Relaxed structures: Fm-3m Pd(100) on P-4m2 AlInAs2(001) [zincblende (100)]

9 cells of Pd(100) on 4 of AlInAs2(001), with [01-1] along [010]; the film is strained by +0.1% and +0.1% in the plane and −0.1% along its normal. The learned potential PET-MAD placed the film on the substrate, for up to three pairs of terminations. DFT then relaxed up to 6 Å on each side of the interface, with the rest of the substrate held and the rest of the film rigid, and the same atoms of each slab alone.

The interface (Al16As32In16Pd54), relaxed in r2SCAN+rVV10:
118
Lattice="0 8.2796 0 -8.2796 0 0 0 0 46.08" pbc="T T F"
In -0.003 0.006 6.862
In -4.143 4.146 6.862
As -4.138 1.679 7.062
As 0 2.473 7.062
As -8.277 5.818 7.062
As -4.14 6.612 7.062
Al -6.209 2.067 8.489
Al -2.072 2.068 8.491
Al -6.212 6.207 8.491
Al -2.069 6.206 8.489
As -6.192 4.136 9.863
As -2.086 4.137 9.864
As -6.225 8.277 9.864
As -2.053 8.275 9.863
In -4.14 0 11.461
In 0 0 11.461
In -4.14 4.14 11.461
In 0 4.14 11.461
As -4.14 2.07 13.062
As 0 2.07 13.062
As -4.14 6.21 13.062
As 0 6.21 13.062
Al -6.21 2.07 14.41
Al -2.07 2.07 14.41
Al -6.21 6.21 14.41
Al -2.07 6.21 14.41
As -6.21 0 15.758
As -2.07 0 15.758
As -6.21 4.14 15.758
As -2.07 4.14 15.758
In -4.14 0 17.359
In 0 0 17.359
In -4.14 4.14 17.359
In 0 4.14 17.359
As -4.14 2.07 18.96
As 0 2.07 18.96
As -4.14 6.21 18.96
As 0 6.21 18.96
Al -6.21 2.07 20.308
Al -2.07 2.07 20.308
Al -6.21 6.21 20.308
Al -2.07 6.21 20.308
As -6.21 0 21.656
As -2.07 0 21.656
As -6.21 4.14 21.656
As -2.07 4.14 21.656
In -4.14 0 23.257
In 0 0 23.257
In -4.14 4.14 23.257
In 0 4.14 23.257
As -4.186 2.072 24.747
As -4.088 6.221 24.831
As -8.247 2.065 24.936
As -8.21 6.209 24.916
Al -2.203 2.115 26.135
Al -2.022 6.238 26.245
Al -6.048 2.015 26.322
Al -6.103 6.287 26.284
As -2.577 4.199 27.52
As -5.821 4.182 27.568
In -2.943 0.057 27.734
As -5.699 8.271 27.775
In -0.104 2.989 27.9
As -0.199 8.105 28.105
Pd -4.205 4.158 29.352
Pd -7.015 1.351 29.53
Pd -4.288 1.426 29.598
Pd -1.503 1.406 29.616
Pd -7.045 6.86 29.59
Pd -4.314 6.909 29.565
Pd -1.562 6.86 29.65
Pd -6.961 4.194 29.704
Pd -1.484 4.225 29.714
Pd -2.904 2.779 31.544
Pd -5.657 0.016 31.583
Pd -2.904 0.023 31.591
Pd -0.136 0.013 31.603
Pd -5.611 2.779 31.573
Pd -0.095 2.757 31.594
Pd -5.612 5.542 31.597
Pd -2.938 5.549 31.578
Pd -0.112 5.547 31.629
Pd -7.018 1.393 33.535
Pd -4.263 1.401 33.529
Pd -1.51 1.399 33.531
Pd -7.015 4.152 33.533
Pd -4.259 4.151 33.548
Pd -1.507 4.153 33.506
Pd -7.024 6.923 33.542
Pd -4.271 6.926 33.547
Pd -1.517 6.918 33.541
Pd -5.645 0.017 35.465
Pd -2.885 0.017 35.465
Pd -0.125 0.017 35.465
Pd -5.645 2.777 35.465
Pd -2.885 2.777 35.465
Pd -0.125 2.777 35.465
Pd -5.645 5.537 35.465
Pd -2.885 5.537 35.465
Pd -0.125 5.537 35.465
Pd -7.025 1.396 37.392
Pd -4.265 1.396 37.392
Pd -1.506 1.396 37.392
Pd -7.025 4.156 37.392
Pd -4.265 4.156 37.392
Pd -1.506 4.156 37.392
Pd -7.025 6.916 37.392
Pd -4.265 6.916 37.392
Pd -1.506 6.916 37.392
Pd -5.644 0.017 39.307
Pd -2.885 0.017 39.307
Pd -0.125 0.017 39.307
Pd -5.644 2.777 39.307
Pd -2.885 2.777 39.307
Pd -0.125 2.777 39.307
Pd -5.644 5.537 39.307
Pd -2.885 5.537 39.307
Pd -0.125 5.537 39.307

The strained slab of Fm-3m Pd(100) alone (Pd54), relaxed in r2SCAN+rVV10:
54
Lattice="0 8.2796 0 -8.2796 0 0 0 0 23.04" pbc="T T F"
Pd -7.012 1.392 6.702
Pd -4.251 1.393 6.702
Pd -1.492 1.393 6.702
Pd -4.25 4.15 6.702
Pd -7.009 4.151 6.702
Pd -1.49 4.152 6.702
Pd -7.011 6.911 6.701
Pd -4.25 6.91 6.701
Pd -1.49 6.912 6.701
Pd -5.631 0.011 8.629
Pd -2.872 0.012 8.629
Pd -0.111 0.012 8.629
Pd -5.631 2.771 8.63
Pd -2.87 2.772 8.631
Pd -0.111 2.772 8.63
Pd -5.629 5.531 8.629
Pd -2.869 5.531 8.629
Pd -0.11 5.532 8.63
Pd -7.011 1.391 10.555
Pd -4.251 1.391 10.555
Pd -1.491 1.391 10.555
Pd -7.01 4.151 10.555
Pd -4.25 4.151 10.555
Pd -1.49 4.152 10.555
Pd -7.01 6.911 10.555
Pd -4.25 6.91 10.554
Pd -1.491 6.911 10.554
Pd -5.63 0.011 12.483
Pd -2.871 0.011 12.483
Pd -0.111 0.011 12.483
Pd -5.63 2.77 12.483
Pd -2.871 2.77 12.483
Pd -0.111 2.77 12.483
Pd -5.63 5.53 12.483
Pd -2.871 5.53 12.483
Pd -0.111 5.53 12.483
Pd -7.011 1.389 14.41
Pd -4.251 1.389 14.41
Pd -1.491 1.389 14.41
Pd -7.011 4.149 14.41
Pd -4.251 4.149 14.41
Pd -1.491 4.149 14.41
Pd -7.011 6.909 14.41
Pd -4.251 6.909 14.41
Pd -1.491 6.909 14.41
Pd -5.63 0.01 16.325
Pd -2.87 0.01 16.325
Pd -0.11 0.01 16.325
Pd -5.63 2.77 16.325
Pd -2.87 2.77 16.325
Pd -0.11 2.77 16.325
Pd -5.63 5.53 16.325
Pd -2.87 5.53 16.325
Pd -0.11 5.53 16.325
